Relaxed surfaces of K2Ni9In7Sb4 (R-3m)

Miller indices refer to the conventional cell with roughly a = 5.3 Å, c = 58.7 Å. A slab's termination, or an adsorbate's site, needn't be the most stable one. Unless it was free, the lattice is the bulk crystal's, which may come from another functional.

A (0001) slab (7 In, 2 K, 9 Ni and 4 Sb atoms), relaxed in r2SCAN+rVV10:
22
Lattice="5.3023 0 0 -2.6511 4.5919 0 0 0 31.6168" pbc="T T F"
K 0 0 7.651
Sb 2.651 1.531 9.48
Sb 0 3.061 9.48
Ni 2.651 0 11.511
Ni -1.326 2.296 11.511
Ni 1.326 2.296 11.511
In 0 0 11.768
In 2.651 1.531 13.675
In 0 3.061 13.673
In 0 0 15.808
Ni 2.651 0 15.808
Ni -1.326 2.296 15.808
Ni 1.326 2.296 15.808
In 2.651 1.531 17.944
In 0 3.061 17.942
In 0 0 19.849
Ni 2.651 0 20.106
Ni -1.325 2.296 20.106
Ni 1.325 2.296 20.106
Sb 2.651 1.531 22.137
Sb 0 3.061 22.137
K 0 0 23.966
